Relaxed structures from a DFT study of Ni at the Σ5 (210)[001] symmetric tilt grain boundary in fcc Rh

They can include metastable forms and reference structures, such as a clean host or a free molecule. Learned potentials proposed many of the starting structures, and made any amorphous part.

A periodic cell (NiRh149, net moment 2.1 μB), relaxed in r2SCAN with the first 25 atoms held:
150
Lattice="9.5015 -4.2492 0 0 8.4984 0 0 0 26.248" pbc="T T T"
Rh 6.651 -1.635 1.146
Rh 0.95 2.614 1.146
Rh 4.751 2.614 1.146
Rh 8.551 2.614 1.146
Rh 2.85 6.863 1.146
Rh 8.551 -3.368 1.787
Rh 2.85 0.881 1.787
Rh 6.651 0.881 1.787
Rh 0.95 5.13 1.787
Rh 4.751 5.13 1.787
Rh 8.551 -3.421 24.378
Rh 2.85 0.828 24.378
Rh 6.651 0.828 24.378
Rh 0.95 5.077 24.378
Rh 4.751 5.077 24.378
Rh 6.651 -1.704 25.025
Rh 0.95 2.545 25.025
Rh 4.751 2.545 25.025
Rh 8.551 2.545 25.025
Rh 2.85 6.794 25.025
Rh 0.95 0.021 26.214
Rh 4.751 0.021 26.214
Rh 8.551 0.021 26.214
Rh 2.85 4.27 26.214
Rh 6.651 4.27 26.214
Rh 4.751 -0.817 2.695
Rh 8.552 -0.817 2.695
Rh 2.851 3.432 2.695
Rh 6.651 3.432 2.696
Rh 0.95 7.682 2.695
Rh 6.651 -2.537 3.581
Rh 0.95 1.712 3.581
Rh 4.751 1.712 3.581
Rh 8.551 1.712 3.581
Rh 2.85 5.961 3.581
Rh 2.85 0.028 4.38
Rh 6.65 0.028 4.381
Rh 0.95 4.277 4.382
Rh 4.75 4.277 4.382
Rh 8.551 4.278 4.381
Rh 4.75 -1.675 5.251
Rh 8.551 -1.675 5.251
Rh 2.85 2.574 5.252
Rh 6.65 2.574 5.251
Rh 0.95 6.823 5.251
Rh 0.95 0.88 6.132
Rh 4.751 0.88 6.132
Rh 8.552 0.88 6.131
Rh 2.851 5.129 6.132
Rh 6.651 5.129 6.131
Rh 2.85 -0.808 6.917
Rh 6.651 -0.808 6.918
Rh 0.95 3.44 6.92
Rh 4.75 3.44 6.92
Rh 8.551 3.441 6.917
Rh 8.552 -2.506 7.803
Rh 2.851 1.743 7.805
Rh 6.652 1.744 7.803
Rh 0.951 5.993 7.801
Rh 4.751 5.993 7.801
Rh 0.951 0.042 8.673
Rh 4.75 0.042 8.672
Rh 8.551 0.041 8.671
Rh 2.85 4.289 8.672
Rh 6.652 4.29 8.671
Rh 6.652 -1.641 9.466
Rh 0.949 2.607 9.471
Rh 4.752 2.607 9.471
Rh 8.55 2.608 9.466
Rh 2.85 6.857 9.466
Rh 8.554 -3.367 10.361
Rh 2.85 0.88 10.366
Rh 6.648 0.882 10.361
Rh 0.95 5.131 10.355
Rh 4.751 5.131 10.354
Rh 4.753 -0.819 11.263
Rh 8.554 -0.819 11.267
Rh 2.85 3.427 11.265
Rh 6.648 3.43 11.266
Rh 0.948 7.679 11.263
Rh 6.65 -2.533 11.906
Rh 0.951 1.715 11.924
Rh 4.75 1.715 11.924
Rh 8.553 1.716 11.906
Rh 2.851 5.961 11.905
Rh 2.852 -0.032 13.102
Rh 6.654 -0.004 13.091
Rh 0.954 4.235 13.095
Rh 4.749 4.234 13.096
Rh 8.551 4.246 13.091
Rh 6.645 -2.604 14.275
Rh 1.002 1.611 14.3
Rh 4.697 1.611 14.301
Rh 8.556 1.645 14.275
Rh 2.849 5.871 14.277
Rh 4.731 -0.874 14.916
Rh 8.557 -0.884 14.9
Rh 2.851 3.354 14.927
Rh 6.646 3.365 14.9
Rh 0.971 7.626 14.917
Rh 8.558 -3.43 15.809
Ni 2.85 0.813 15.846
Rh 6.643 0.819 15.808
Rh 0.947 5.066 15.817
Rh 4.753 5.066 15.818
Rh 6.652 -1.707 16.702
Rh 0.959 2.535 16.701
Rh 4.741 2.535 16.7
Rh 8.55 2.543 16.701
Rh 2.85 6.81 16.69
Rh 0.962 -0.016 17.489
Rh 4.739 -0.016 17.489
Rh 8.553 -0.025 17.495
Rh 2.85 4.227 17.501
Rh 6.65 4.224 17.495
Rh 8.55 -2.571 18.366
Rh 2.85 1.686 18.36
Rh 6.652 1.678 18.366
Rh 0.951 5.932 18.366
Rh 4.75 5.932 18.366
Rh 2.85 -0.868 19.242
Rh 6.646 -0.871 19.245
Rh 0.949 3.376 19.249
Rh 4.751 3.376 19.249
Rh 8.556 3.378 19.245
Rh 0.95 0.818 20.03
Rh 4.752 0.818 20.03
Rh 8.552 0.816 20.034
Rh 2.85 5.066 20.033
Rh 6.651 5.065 20.034
Rh 4.75 -1.734 20.916
Rh 8.548 -1.735 20.913
Rh 2.851 2.514 20.917
Rh 6.655 2.514 20.913
Rh 0.952 6.764 20.916
Rh 2.85 -0.032 21.784
Rh 6.651 -0.032 21.787
Rh 0.948 4.217 21.787
Rh 4.752 4.217 21.787
Rh 8.551 4.217 21.786
Rh 6.651 -2.598 22.583
Rh 0.949 1.651 22.583
Rh 4.752 1.651 22.583
Rh 8.552 1.651 22.583
Rh 2.851 5.902 22.583
Rh 4.751 -0.872 23.472
Rh 8.551 -0.873 23.472
Rh 2.851 3.374 23.466
Rh 6.652 3.376 23.471
Rh 0.95 7.626 23.472

A periodic cell (NiRh149, net moment 1.8 μB), relaxed in r2SCAN with the first 25 atoms held:
150
Lattice="9.5015 -4.2492 0 0 8.4984 0 0 0 26.248" pbc="T T T"
Rh 6.651 -1.635 1.146
Rh 0.95 2.614 1.146
Rh 4.751 2.614 1.146
Rh 8.551 2.614 1.146
Rh 2.85 6.863 1.146
Rh 8.551 -3.368 1.787
Rh 2.85 0.881 1.787
Rh 6.651 0.881 1.787
Rh 0.95 5.13 1.787
Rh 4.751 5.13 1.787
Rh 8.551 -3.421 24.378
Rh 2.85 0.828 24.378
Rh 6.651 0.828 24.378
Rh 0.95 5.077 24.378
Rh 4.751 5.077 24.378
Rh 6.651 -1.704 25.025
Rh 0.95 2.545 25.025
Rh 4.751 2.545 25.025
Rh 8.551 2.545 25.025
Rh 2.85 6.794 25.025
Rh 0.95 0.021 26.214
Rh 4.751 0.021 26.214
Rh 8.551 0.021 26.214
Rh 2.85 4.27 26.214
Rh 6.651 4.27 26.214
Rh 4.751 -0.817 2.695
Rh 8.552 -0.817 2.695
Rh 2.85 3.432 2.695
Rh 6.651 3.432 2.695
Rh 0.95 7.681 2.696
Rh 6.651 -2.538 3.58
Rh 0.95 1.711 3.58
Rh 4.75 1.711 3.58
Rh 8.551 1.711 3.581
Rh 2.85 5.961 3.581
Rh 2.85 0.027 4.381
Rh 6.65 0.028 4.38
Rh 0.95 4.277 4.38
Rh 4.75 4.277 4.38
Rh 8.551 4.277 4.381
Rh 4.751 -1.676 5.25
Rh 8.551 -1.676 5.25
Rh 2.85 2.573 5.25
Rh 6.65 2.573 5.251
Rh 0.949 6.821 5.254
Rh 0.95 0.88 6.131
Rh 4.751 0.879 6.129
Rh 8.55 0.879 6.131
Rh 2.852 5.128 6.131
Rh 6.651 5.128 6.129
Rh 2.851 -0.81 6.917
Rh 6.65 -0.809 6.916
Rh 0.95 3.441 6.917
Rh 4.751 3.44 6.916
Rh 8.55 3.44 6.917
Rh 8.553 -2.506 7.8
Rh 2.85 1.743 7.8
Rh 6.649 1.742 7.804
Rh 0.95 5.991 7.801
Rh 4.753 5.991 7.803
Rh 0.95 0.039 8.67
Rh 4.75 0.039 8.667
Rh 8.551 0.04 8.672
Rh 2.851 4.29 8.672
Rh 6.652 4.289 8.667
Rh 6.652 -1.644 9.465
Rh 0.95 2.61 9.469
Rh 4.749 2.605 9.465
Rh 8.551 2.605 9.466
Rh 2.85 6.855 9.465
Rh 8.553 -3.368 10.356
Rh 2.848 0.881 10.356
Rh 6.651 0.875 10.357
Rh 0.95 5.135 10.368
Rh 4.75 5.124 10.357
Rh 4.75 -0.823 11.259
Rh 8.564 -0.822 11.268
Rh 2.838 3.428 11.268
Rh 6.652 3.426 11.258
Rh 0.95 7.675 11.263
Rh 6.65 -2.541 11.901
Rh 0.95 1.72 11.908
Rh 4.752 1.708 11.901
Rh 8.555 1.705 11.91
Rh 2.847 5.955 11.91
Rh 2.858 -0.003 13.09
Rh 6.651 -0.014 13.09
Ni 0.949 4.22 13.088
Rh 4.753 4.235 13.09
Rh 8.546 4.246 13.09
Rh 6.65 -2.605 14.27
Rh 0.95 1.649 14.266
Rh 4.751 1.644 14.27
Rh 8.557 1.639 14.261
Rh 2.843 5.888 14.261
Rh 4.75 -0.877 14.905
Rh 8.566 -0.874 14.895
Rh 2.838 3.374 14.895
Rh 6.653 3.373 14.905
Rh 0.951 7.621 14.903
Rh 8.553 -3.424 15.811
Rh 2.849 0.825 15.811
Rh 6.651 0.818 15.809
Rh 0.95 5.079 15.801
Rh 4.75 5.067 15.809
Rh 6.651 -1.703 16.7
Rh 4.75 2.546 16.699
Rh 8.551 2.546 16.698
Rh 0.95 2.551 16.695
Rh 2.85 6.795 16.698
Rh 0.95 -0.02 17.496
Rh 4.751 -0.02 17.499
Rh 8.551 -0.02 17.494
Rh 2.852 4.23 17.494
Rh 6.652 4.229 17.498
Rh 8.552 -2.565 18.367
Rh 2.85 1.685 18.367
Rh 6.649 1.683 18.363
Rh 0.95 5.932 18.366
Rh 4.753 5.933 18.363
Rh 2.852 -0.87 19.247
Rh 6.651 -0.87 19.248
Rh 0.95 3.38 19.247
Rh 4.751 3.379 19.248
Rh 8.55 3.379 19.247
Rh 0.95 0.818 20.032
Rh 4.751 0.817 20.034
Rh 8.55 0.817 20.032
Rh 2.852 5.066 20.032
Rh 6.651 5.066 20.034
Rh 4.752 -1.735 20.917
Rh 8.552 -1.734 20.918
Rh 2.851 2.515 20.918
Rh 6.651 2.514 20.917
Rh 0.95 6.762 20.913
Rh 2.85 -0.033 21.786
Rh 6.651 -0.032 21.787
Rh 0.95 4.216 21.787
Rh 4.751 4.217 21.787
Rh 8.552 4.216 21.786
Rh 6.652 -2.598 22.583
Rh 0.951 1.651 22.583
Rh 4.751 1.651 22.583
Rh 8.552 1.651 22.582
Rh 2.851 5.9 22.582
Rh 4.751 -0.873 23.472
Rh 8.552 -0.873 23.473
Rh 2.85 3.377 23.473
Rh 6.651 3.376 23.472
Rh 0.951 7.625 23.471

A slab (NiRh150, net moment 8.9 μB), relaxed in r2SCAN with the first 25 atoms held:
151
Lattice="9.5015 -4.2492 0 0 8.4984 0 0 0 37.74" pbc="T T F"
Rh 8.548 -3.457 17.471
Rh 2.847 0.792 17.471
Rh 6.647 0.792 17.471
Rh 0.946 5.041 17.471
Rh 4.747 5.041 17.471
Rh 6.647 -1.758 18.122
Rh 0.947 2.491 18.122
Rh 4.747 2.491 18.122
Rh 8.548 2.491 18.122
Rh 2.847 6.74 18.122
Rh 0.947 0.028 19.313
Rh 4.747 0.028 19.313
Rh 8.548 0.028 19.313
Rh 2.847 4.278 19.313
Rh 6.647 4.278 19.313
Rh 6.647 -1.56 20.485
Rh 0.947 2.688 20.485
Rh 4.747 2.688 20.485
Rh 8.548 2.688 20.485
Rh 2.847 6.938 20.485
Rh 8.548 -3.306 21.118
Rh 2.847 0.943 21.118
Rh 6.647 0.943 21.118
Rh 0.946 5.192 21.118
Rh 4.747 5.192 21.118
Ni 2.845 2.435 5.827
Rh 2.845 -0.054 6.475
Rh 6.653 -0.081 6.487
Rh 0.994 4.145 6.47
Rh 4.696 4.145 6.471
Rh 8.539 4.168 6.487
Rh 6.639 -2.637 7.248
Rh 0.921 1.608 7.223
Rh 4.769 1.608 7.224
Rh 8.552 1.612 7.249
Rh 2.845 5.869 7.249
Rh 4.744 -0.954 8.002
Rh 8.556 -0.94 8.004
Rh 6.635 3.309 8.003
Rh 0.945 7.544 8.002
Rh 2.845 3.316 8.094
Rh 8.54 -3.465 8.917
Rh 2.845 0.778 8.924
Rh 6.652 0.784 8.917
Rh 0.94 5.038 8.924
Rh 4.751 5.038 8.924
Rh 6.647 -1.756 9.769
Rh 0.939 2.49 9.78
Rh 4.752 2.491 9.78
Rh 8.545 2.494 9.769
Rh 2.845 6.742 9.763
Rh 0.943 -0.07 10.589
Rh 4.748 -0.07 10.589
Rh 8.553 -0.073 10.599
Rh 2.846 4.183 10.613
Rh 6.64 4.176 10.599
Rh 8.542 -2.627 11.456
Rh 2.846 1.623 11.455
Rh 6.651 1.622 11.455
Rh 0.949 5.878 11.462
Rh 4.742 5.878 11.462
Rh 2.846 -0.931 12.316
Rh 6.647 -0.931 12.312
Rh 0.947 3.318 12.322
Rh 4.746 3.318 12.321
Rh 8.547 3.318 12.312
Rh 0.945 0.761 13.124
Rh 4.747 0.76 13.124
Rh 8.547 0.76 13.127
Rh 2.846 5.014 13.141
Rh 6.646 5.01 13.127
Rh 4.746 -1.78 14.015
Rh 8.546 -1.782 14.017
Rh 2.846 2.468 14.016
Rh 6.648 2.467 14.017
Rh 0.946 6.718 14.015
Rh 2.847 -0.081 14.873
Rh 6.648 -0.082 14.871
Rh 0.947 4.166 14.872
Rh 4.747 4.166 14.872
Rh 8.548 4.167 14.871
Rh 6.646 -2.647 15.67
Rh 0.945 1.601 15.67
Rh 4.747 1.601 15.67
Rh 8.548 1.602 15.671
Rh 2.846 5.853 15.676
Rh 4.748 -0.912 16.567
Rh 8.548 -0.913 16.567
Rh 2.847 3.337 16.568
Rh 6.648 3.337 16.567
Rh 0.946 7.587 16.567
Rh 4.747 -0.757 22.038
Rh 8.548 -0.757 22.037
Rh 2.847 3.492 22.038
Rh 6.648 3.492 22.038
Rh 0.947 7.742 22.038
Rh 6.648 -2.474 22.91
Rh 0.947 1.775 22.91
Rh 4.747 1.775 22.91
Rh 8.548 1.775 22.91
Rh 2.847 6.025 22.911
Rh 2.847 0.09 23.712
Rh 6.648 0.09 23.712
Rh 0.947 4.339 23.712
Rh 4.748 4.339 23.712
Rh 8.548 4.339 23.712
Rh 4.747 -1.618 24.595
Rh 8.547 -1.618 24.595
Rh 2.846 2.631 24.595
Rh 6.647 2.631 24.595
Rh 0.946 6.881 24.595
Rh 0.947 0.937 25.454
Rh 4.747 0.937 25.454
Rh 8.548 0.937 25.454
Rh 2.847 5.186 25.454
Rh 6.648 5.186 25.454
Rh 2.846 -0.752 26.271
Rh 6.647 -0.752 26.271
Rh 0.946 3.498 26.27
Rh 4.746 3.498 26.27
Rh 8.547 3.498 26.271
Rh 8.547 -2.447 27.141
Rh 2.846 1.802 27.142
Rh 6.647 1.802 27.141
Rh 0.946 6.052 27.142
Rh 4.747 6.052 27.142
Rh 0.945 0.113 27.977
Rh 4.746 0.113 27.977
Rh 8.547 0.113 27.977
Rh 2.846 4.362 27.977
Rh 6.646 4.362 27.977
Rh 6.646 -1.592 28.814
Rh 0.946 2.657 28.814
Rh 4.746 2.657 28.814
Rh 8.547 2.657 28.814
Rh 2.846 6.906 28.814
Rh 8.546 -3.331 29.726
Rh 2.845 0.918 29.726
Rh 6.646 0.918 29.726
Rh 0.945 5.168 29.726
Rh 4.745 5.168 29.726
Rh 4.746 -0.763 30.489
Rh 8.547 -0.763 30.489
Rh 2.846 3.486 30.489
Rh 6.646 3.486 30.489
Rh 0.946 7.735 30.489
Rh 6.647 -2.457 31.247
Rh 0.946 1.792 31.247
Rh 4.747 1.792 31.247
Rh 8.547 1.792 31.247
Rh 2.846 6.041 31.247

A slab (NiRh149, net moment 8.6 μB), relaxed in r2SCAN with the first 25 atoms held:
150
Lattice="9.5015 -4.2492 0 0 8.4984 0 0 0 37.74" pbc="T T F"
Rh 8.548 -3.457 17.471
Rh 2.847 0.792 17.471
Rh 6.647 0.792 17.471
Rh 0.946 5.041 17.471
Rh 4.747 5.041 17.471
Rh 6.647 -1.758 18.122
Rh 0.947 2.491 18.122
Rh 4.747 2.491 18.122
Rh 8.548 2.491 18.122
Rh 2.847 6.74 18.122
Rh 0.947 0.028 19.313
Rh 4.747 0.028 19.313
Rh 8.548 0.028 19.313
Rh 2.847 4.278 19.313
Rh 6.647 4.278 19.313
Rh 6.647 -1.56 20.485
Rh 0.947 2.688 20.485
Rh 4.747 2.688 20.485
Rh 8.548 2.688 20.485
Rh 2.847 6.938 20.485
Rh 8.548 -3.306 21.118
Rh 2.847 0.943 21.118
Rh 6.647 0.943 21.118
Rh 0.946 5.192 21.118
Rh 4.747 5.192 21.118
Rh 2.845 -0.076 6.494
Rh 6.646 -0.075 6.494
Rh 0.945 4.174 6.494
Rh 4.746 4.174 6.494
Rh 8.546 4.174 6.494
Rh 6.646 -2.635 7.256
Rh 0.945 1.614 7.256
Rh 4.745 1.614 7.256
Rh 8.546 1.614 7.256
Rh 2.845 5.863 7.256
Rh 4.745 -0.954 8.012
Rh 8.545 -0.954 8.012
Rh 2.845 3.295 8.012
Rh 6.645 3.295 8.012
Rh 0.944 7.544 8.012
Rh 8.546 -3.464 8.923
Rh 2.845 0.785 8.923
Rh 6.646 0.785 8.923
Rh 0.945 5.034 8.923
Rh 4.745 5.034 8.923
Rh 6.646 -1.754 9.775
Rh 0.945 2.495 9.775
Rh 4.745 2.495 9.775
Rh 8.546 2.495 9.775
Rh 2.845 6.744 9.775
Rh 0.945 -0.071 10.595
Rh 4.746 -0.071 10.595
Rh 8.547 -0.071 10.595
Rh 2.846 4.178 10.595
Rh 6.646 4.179 10.595
Rh 8.546 -2.624 11.459
Rh 2.845 1.626 11.459
Rh 6.646 1.626 11.459
Rh 0.945 5.875 11.459
Rh 4.746 5.875 11.459
Rh 2.846 -0.932 12.316
Rh 6.647 -0.931 12.316
Rh 0.946 3.318 12.316
Rh 4.747 3.318 12.316
Rh 8.547 3.318 12.316
Rh 0.946 0.76 13.127
Rh 4.746 0.76 13.127
Rh 8.547 0.76 13.127
Rh 2.846 5.01 13.127
Rh 6.646 5.01 13.127
Rh 4.747 -1.781 14.018
Rh 8.547 -1.781 14.018
Rh 2.846 2.468 14.018
Rh 6.647 2.468 14.018
Rh 0.946 6.717 14.018
Rh 2.847 -0.083 14.872
Rh 6.648 -0.083 14.872
Rh 0.947 4.167 14.872
Rh 4.747 4.167 14.872
Rh 8.548 4.167 14.872
Rh 6.647 -2.648 15.67
Rh 0.946 1.601 15.67
Rh 4.746 1.601 15.67
Rh 8.547 1.601 15.67
Rh 2.846 5.85 15.67
Rh 4.747 -0.913 16.567
Rh 8.548 -0.913 16.567
Rh 2.847 3.337 16.567
Rh 6.648 3.337 16.567
Rh 0.947 7.586 16.567
Rh 4.747 -0.756 22.037
Rh 8.548 -0.756 22.037
Rh 2.847 3.493 22.038
Rh 6.648 3.493 22.037
Rh 0.947 7.742 22.037
Rh 6.647 -2.473 22.909
Rh 0.947 1.775 22.907
Rh 4.748 1.776 22.91
Rh 8.548 1.776 22.91
Rh 2.847 6.025 22.91
Rh 2.847 0.091 23.712
Rh 6.649 0.09 23.712
Rh 0.947 4.339 23.715
Rh 4.747 4.34 23.712
Rh 8.548 4.34 23.711
Rh 4.747 -1.617 24.594
Rh 8.545 -1.618 24.595
Rh 2.849 2.631 24.595
Rh 6.647 2.633 24.594
Rh 0.946 6.882 24.595
Rh 0.947 0.94 25.454
Rh 4.748 0.936 25.451
Rh 8.546 0.938 25.457
Rh 2.849 5.187 25.457
Rh 6.647 5.186 25.451
Rh 6.647 -0.752 26.275
Rh 2.845 -0.75 26.271
Rh 0.946 3.502 26.255
Rh 4.746 3.498 26.275
Rh 8.548 3.5 26.271
Rh 8.55 -2.447 27.144
Rh 2.844 1.802 27.144
Rh 6.645 1.805 27.14
Rh 0.946 6.051 27.142
Rh 4.748 6.054 27.139
Rh 0.946 0.118 27.979
Rh 4.749 0.111 27.97
Rh 8.548 0.109 27.981
Rh 2.844 4.358 27.981
Rh 6.644 4.361 27.97
Rh 6.648 -1.597 28.818
Rh 0.946 2.661 28.821
Rh 4.745 2.652 28.817
Rh 8.546 2.659 28.814
Rh 2.847 6.908 28.814
Rh 8.551 -3.33 29.738
Rh 2.841 0.92 29.738
Rh 6.639 0.924 29.718
Rh 0.945 5.158 29.726
Rh 4.753 5.173 29.718
Rh 4.745 -0.764 30.488
Rh 8.548 -0.768 30.487
Rh 2.845 3.481 30.487
Rh 6.647 3.485 30.488
Rh 0.946 7.727 30.471
Ni 0.946 1.776 31.117
Rh 6.649 -2.46 31.246
Rh 4.745 1.789 31.246
Rh 8.543 1.79 31.243
Rh 2.851 6.039 31.243

A slab (NiRh149, net moment 11.1 μB), relaxed in r2SCAN with the first 25 atoms held:
150
Lattice="9.5015 -4.2492 0 0 8.4984 0 0 0 37.74" pbc="T T F"
Rh 8.548 -3.457 17.471
Rh 2.847 0.792 17.471
Rh 6.647 0.792 17.471
Rh 0.946 5.041 17.471
Rh 4.747 5.041 17.471
Rh 6.647 -1.758 18.122
Rh 0.947 2.491 18.122
Rh 4.747 2.491 18.122
Rh 8.548 2.491 18.122
Rh 2.847 6.74 18.122
Rh 0.947 0.028 19.313
Rh 4.747 0.028 19.313
Rh 8.548 0.028 19.313
Rh 2.847 4.278 19.313
Rh 6.647 4.278 19.313
Rh 6.647 -1.56 20.485
Rh 0.947 2.688 20.485
Rh 4.747 2.688 20.485
Rh 8.548 2.688 20.485
Rh 2.847 6.938 20.485
Rh 8.548 -3.306 21.118
Rh 2.847 0.943 21.118
Rh 6.647 0.943 21.118
Rh 0.946 5.192 21.118
Rh 4.747 5.192 21.118
Rh 2.845 -0.076 6.494
Rh 6.646 -0.076 6.494
Rh 0.945 4.173 6.493
Rh 4.746 4.174 6.494
Rh 8.546 4.174 6.494
Rh 6.646 -2.636 7.256
Rh 0.945 1.614 7.256
Rh 4.745 1.614 7.256
Rh 8.546 1.614 7.256
Rh 2.845 5.863 7.256
Rh 4.745 -0.954 8.012
Rh 8.545 -0.954 8.012
Rh 2.844 3.295 8.012
Rh 6.645 3.295 8.012
Rh 0.944 7.544 8.012
Rh 8.546 -3.464 8.923
Rh 2.845 0.785 8.923
Rh 6.646 0.785 8.923
Rh 0.945 5.034 8.923
Rh 4.745 5.034 8.923
Rh 6.646 -1.755 9.775
Rh 0.945 2.495 9.775
Rh 4.746 2.495 9.775
Rh 8.546 2.495 9.775
Rh 2.845 6.744 9.775
Rh 0.945 -0.071 10.595
Rh 4.746 -0.071 10.595
Rh 8.547 -0.071 10.595
Rh 2.846 4.178 10.595
Rh 6.646 4.178 10.595
Rh 8.546 -2.624 11.459
Rh 2.845 1.626 11.459
Rh 6.646 1.625 11.459
Rh 0.945 5.875 11.459
Rh 4.746 5.875 11.459
Rh 2.846 -0.932 12.316
Rh 6.647 -0.932 12.316
Rh 0.946 3.318 12.316
Rh 4.747 3.318 12.316
Rh 8.547 3.318 12.316
Rh 0.946 0.76 13.127
Rh 4.746 0.76 13.127
Rh 8.547 0.76 13.127
Rh 2.846 5.009 13.127
Rh 6.647 5.009 13.127
Rh 4.747 -1.781 14.018
Rh 8.547 -1.781 14.018
Rh 2.846 2.468 14.018
Rh 6.647 2.468 14.018
Rh 0.946 6.717 14.017
Rh 2.847 -0.083 14.872
Rh 6.648 -0.083 14.872
Rh 0.947 4.167 14.872
Rh 4.748 4.167 14.872
Rh 8.548 4.167 14.872
Rh 6.647 -2.648 15.671
Rh 0.946 1.601 15.67
Rh 4.747 1.601 15.67
Rh 8.547 1.601 15.67
Rh 2.846 5.85 15.67
Rh 4.747 -0.913 16.567
Rh 8.548 -0.912 16.567
Rh 2.847 3.337 16.567
Rh 6.648 3.337 16.567
Rh 0.947 7.586 16.567
Rh 4.747 -0.755 22.035
Rh 8.547 -0.756 22.036
Rh 2.848 3.494 22.037
Rh 6.648 3.494 22.035
Rh 0.947 7.744 22.036
Rh 6.648 -2.473 22.908
Rh 0.947 1.777 22.911
Rh 4.747 1.777 22.909
Rh 8.546 1.776 22.908
Rh 2.848 6.025 22.909
Rh 2.846 0.091 23.711
Rh 6.644 0.09 23.716
Rh 0.947 4.339 23.714
Rh 4.751 4.339 23.716
Rh 8.549 4.341 23.711
Rh 4.745 -1.618 24.591
Rh 8.547 -1.616 24.597
Rh 2.846 2.633 24.597
Rh 6.649 2.632 24.591
Rh 0.946 6.882 24.593
Rh 0.947 0.943 25.458
Rh 4.744 0.937 25.452
Rh 8.546 0.935 25.453
Rh 2.849 5.184 25.453
Rh 6.651 5.186 25.452
Rh 2.845 -0.751 26.268
Rh 6.644 -0.757 26.268
Rh 0.946 3.501 26.279
Rh 4.749 3.492 26.268
Rh 8.548 3.498 26.268
Rh 8.56 -2.443 27.149
Rh 2.833 1.806 27.148
Rh 6.648 1.802 27.136
Rh 0.946 6.048 27.134
Rh 4.746 6.051 27.136
Rh 0.945 0.125 27.976
Rh 4.747 0.113 27.972
Rh 8.554 0.1 27.975
Rh 2.839 4.349 27.975
Rh 6.646 4.362 27.972
Rh 6.65 -1.59 28.804
Ni 0.945 2.655 28.803
Rh 4.742 2.659 28.804
Rh 8.544 2.654 28.806
Rh 2.848 6.903 28.806
Rh 8.557 -3.325 29.708
Rh 2.834 0.925 29.707
Rh 6.643 0.916 29.721
Rh 0.945 5.16 29.691
Rh 4.748 5.165 29.721
Rh 4.74 -0.764 30.481
Rh 8.574 -0.771 30.456
Rh 2.818 3.478 30.455
Rh 6.652 3.486 30.481
Rh 0.945 7.727 30.476
Rh 6.652 -2.452 31.241
Rh 0.946 1.822 31.181
Rh 4.742 1.797 31.241
Rh 8.561 1.775 31.233
Rh 2.833 6.024 31.232
